Relaxed point defects in GeSi7 (P63mc)

Each is one defect in a periodic cell, named by the atoms that it adds and removes. Nearby atoms may have rearranged, and its site needn't be the most stable one. Unless it was free, the lattice is the bulk crystal's, which may come from another functional.

One interstitial Si atom (Ge6Si43, charge -1, atomic moments summing to 0.3 μB), loosely relaxed in r2SCAN+rVV10:
49
Lattice="3.8421 -6.6547 6.359 -7.6842 0 6.359 -3.8421 -6.6547 -6.359" pbc="T T T"
Si -1.947 -7.768 -3.192
Si -2.009 -7.751 -0.847
Si -5.723 -7.736 -0.828
Si -3.909 -4.434 -0.834
Si -9.626 -5.741 -0.061
Si -3.868 -8.876 0.015
Si -5.781 -5.541 -0.006
Si -2.018 -5.54 -0.04
Si -0.112 -7.491 0.428
Si -9.685 -5.574 2.317
Si -1.977 -5.562 2.319
Si -1.925 -12.203 2.359
Si -7.719 -8.896 2.395
Si -3.886 -8.844 2.382
Si -5.775 -5.562 2.362
Si -3.862 -2.22 2.385
Si -0.019 -2.19 2.352
Si -0.023 -8.808 2.453
Ge -3.883 -11.1 3.177
Si -0.037 -11.084 3.168
Si -5.821 -7.769 3.167
Si -1.986 -7.732 3.195
Si 1.915 -7.731 3.21
Ge -7.742 -4.446 3.151
Si -3.871 -4.442 3.157
Ge -0.042 -4.432 3.166
Si -1.935 -1.096 3.163
Si -7.681 -11.286 5.471
Si -1.937 -7.766 5.546
Si -5.732 -7.708 5.529
Si -3.81 -4.46 5.519
Si -5.751 -1.242 5.492
Si -3.894 -11.127 5.591
Si 1.966 -7.734 5.558
Si -7.738 -4.458 5.568
Si -0.021 -4.442 5.584
Si -3.847 -8.886 6.336
Ge 0.009 -8.861 6.335
Si -1.936 -5.578 6.339
Si -5.753 -5.498 6.337
Ge -3.791 -2.263 6.346
Si -7.688 -2.24 6.349
Si 1.901 -5.549 6.361
Ge -6.507 -9.754 6.844
Si -3.899 -8.861 8.687
Si -5.783 -5.558 8.687
Si -1.973 -5.582 8.703
Si -1.962 -7.795 9.496
Si -3.869 -4.462 9.495

One interstitial Ge atom (Ge13Si84, charge +2), relaxed in r2SCAN+rVV10:
97
Lattice="0 0 -12.718 0 -13.3095 0 -11.5263 -6.6547 0" pbc="T T T"
Si -7.681 -15.523 -12.715
Ge -3.845 -15.521 -12.705
Si -9.597 -12.202 -12.713
Si -5.76 -12.209 -12.711
Si -1.924 -12.211 -12.715
Ge -7.682 -8.866 -12.705
Si -3.847 -8.869 -12.714
Ge -0.001 -8.878 -12.713
Si -9.605 -5.557 -12.716
Si -5.768 -5.553 -12.71
Si -1.932 -5.548 -12.714
Si -5.779 -12.216 -10.353
Si -1.908 -12.22 -10.355
Si -9.621 -5.566 -10.356
Si -5.751 -5.561 -10.352
Si -0.001 -2.178 -10.352
Si -7.681 -15.499 -10.347
Si -3.845 -15.522 -10.302
Si -9.581 -12.212 -10.348
Si -7.681 -8.867 -10.301
Si 0 -8.878 -10.301
Si -3.848 -8.846 -10.347
Si -1.949 -5.558 -10.348
Si -9.602 -14.419 -9.551
Si -7.675 -11.1 -9.559
Si 0 -11.118 -9.57
Si -1.924 -7.765 -9.553
Si -3.852 -4.445 -9.559
Ge 0 -4.438 -9.556
Si -5.767 -14.417 -9.54
Ge -3.84 -11.096 -9.535
Si -9.606 -7.767 -9.54
Si -5.757 -7.762 -9.539
Ge -7.686 -4.441 -9.535
Si -1.919 -1.112 -9.54
Si -9.557 -14.425 -7.183
Si -5.786 -14.404 -7.181
Si 0 -11.246 -7.216
Si -7.609 -11.089 -7.202
Si -9.617 -7.769 -7.18
Si -1.968 -7.772 -7.186
Si -5.737 -7.748 -7.18
Si -3.915 -4.435 -7.202
Si -1.906 -1.113 -7.181
Si -3.835 -11.1 -7.131
Si -7.691 -4.445 -7.132
Si 0.001 -4.4 -7.141
Si -7.667 -15.532 -6.352
Si -9.532 -12.158 -6.39
Si -5.748 -12.214 -6.35
Si -1.932 -12.228 -6.353
Ge -0.002 -8.998 -6.407
Si -3.859 -8.877 -6.352
Si -9.596 -5.573 -6.355
Si -1.994 -5.508 -6.391
Si 0.001 -2.185 -6.352
Ge -3.851 -15.516 -6.347
Ge -7.674 -8.862 -6.346
Si -5.78 -5.557 -6.349
Ge -11.521 -13.315 -5.161
Si -7.665 -15.51 -3.996
Si -5.771 -12.217 -3.992
Si -1.911 -12.226 -3.995
Si -3.862 -8.856 -3.997
Si -9.617 -5.571 -3.996
Si -5.759 -5.562 -3.992
Si -2.017 -5.517 -3.951
Si 0.001 -2.157 -3.998
Si -3.852 -15.508 -3.944
Si -9.511 -12.167 -3.949
Si -0.002 -8.955 -3.903
Si -7.672 -8.853 -3.943
Si -9.57 -14.434 -3.159
Si -5.769 -14.41 -3.166
Ge -3.835 -11.099 -3.165
Si -9.601 -7.768 -3.167
Si -5.753 -7.754 -3.165
Si -1.956 -7.782 -3.159
Ge -7.691 -4.445 -3.164
Si -1.922 -1.114 -3.166
Si 0.001 -11.186 -3.149
Si -7.609 -11.059 -3.138
Si -3.916 -4.405 -3.139
Ge 0 -4.395 -3.149
Si -9.582 -14.407 -0.79
Si -5.786 -14.407 -0.807
Si -7.674 -11.118 -0.782
Si -3.841 -11.096 -0.761
Si -0.001 -11.136 -0.789
Si -9.624 -7.757 -0.808
Si -5.739 -7.752 -0.805
Si -1.944 -7.753 -0.79
Si -3.854 -4.463 -0.783
Si -7.686 -4.441 -0.76
Si -1.901 -1.101 -0.807
Si -0.001 -4.439 -0.736
Si 0 -2.201 0.001

One interstitial Si atom (Ge12Si85, charge +2), relaxed in r2SCAN+rVV10:
97
Lattice="0 0 -12.718 0 -13.3095 0 -11.5263 -6.6547 0" pbc="T T T"
Si -7.682 -15.515 -12.709
Si -9.599 -12.209 -12.711
Si -5.772 -12.208 -12.711
Si -1.922 -12.202 -12.711
Ge -7.682 -8.879 -12.711
Si -3.844 -8.86 -12.709
Ge 0 -8.869 -12.711
Si -5.755 -5.551 -12.71
Si -1.928 -5.556 -12.712
Si -9.607 -5.548 -12.713
Ge -3.844 -2.224 -12.71
Si -5.79 -12.216 -10.352
Si -5.738 -5.56 -10.35
Si -1.946 -5.563 -10.351
Si -7.683 -15.489 -10.348
Si -9.581 -12.218 -10.35
Si -1.904 -12.21 -10.343
Si -7.681 -8.877 -10.295
Si 0.001 -8.87 -10.298
Si -3.843 -8.835 -10.349
Si -9.624 -5.556 -10.345
Si -3.845 -2.223 -10.295
Si 0 -2.188 -10.35
Ge 0.001 -4.444 -9.552
Si -9.598 -14.421 -9.536
Si -5.765 -14.417 -9.54
Si -7.685 -11.108 -9.542
Ge -3.85 -11.089 -9.545
Si 0.001 -11.106 -9.55
Si -9.612 -7.762 -9.547
Si -5.758 -7.762 -9.539
Si -1.925 -7.766 -9.538
Si -3.839 -4.454 -9.541
Ge -7.677 -4.434 -9.546
Si -1.913 -1.108 -9.547
Si -9.576 -14.418 -7.176
Si -5.781 -14.403 -7.182
Si -7.689 -11.134 -7.183
Si 0.001 -11.092 -7.176
Si -9.602 -7.77 -7.171
Si -1.946 -7.765 -7.179
Si -5.74 -7.747 -7.181
Si -3.836 -4.48 -7.182
Si -1.921 -1.115 -7.173
Si -3.904 -11.061 -7.142
Si 0.001 -4.516 -7.148
Si -7.618 -4.405 -7.143
Si -9.561 -18.825 -6.382
Si -7.674 -15.503 -6.351
Si -9.591 -12.22 -6.354
Si -5.785 -12.212 -6.351
Si -1.964 -12.174 -6.381
Si -3.848 -8.848 -6.351
Si -1.935 -5.568 -6.355
Si -0.002 -2.278 -6.381
Ge -11.525 -15.505 -6.339
Ge -7.663 -8.892 -6.343
Si -5.741 -5.557 -6.35
Ge -3.861 -2.237 -6.343
Si -11.516 -6.672 -5.188
Si -9.58 -18.839 -3.96
Si -7.675 -15.478 -3.993
Si -9.57 -12.226 -3.995
Si -5.803 -12.225 -3.993
Si -1.944 -12.188 -3.96
Si -3.849 -8.823 -3.993
Si -5.723 -5.57 -3.992
Si -1.955 -5.573 -3.996
Si -0.002 -2.253 -3.955
Si -11.524 -15.51 -3.94
Si -7.662 -8.891 -3.942
Si -3.862 -2.238 -3.943
Si -11.525 -17.734 -3.162
Si -9.593 -14.424 -3.162
Si -5.763 -14.416 -3.162
Si -7.688 -11.114 -3.165
Si -9.582 -7.783 -3.168
Si -5.757 -7.76 -3.16
Si -1.928 -7.771 -3.165
Si -3.835 -4.459 -3.165
Si -1.941 -1.128 -3.165
Ge -11.524 -11.174 -3.149
Ge -3.907 -11.059 -3.146
Ge -7.614 -4.403 -3.146
Si -9.579 -14.41 -0.803
Si -5.783 -14.408 -0.803
Si -7.686 -11.13 -0.804
Si -0.001 -11.127 -0.79
Si -9.628 -7.752 -0.795
Si -5.74 -7.752 -0.801
Si -1.945 -7.756 -0.805
Si -3.84 -4.475 -0.804
Si -1.897 -1.096 -0.793
Si -3.849 -11.089 -0.742
Si -7.678 -4.434 -0.742
Si 0.001 -4.445 -0.745
Si 0 -2.212 0.001
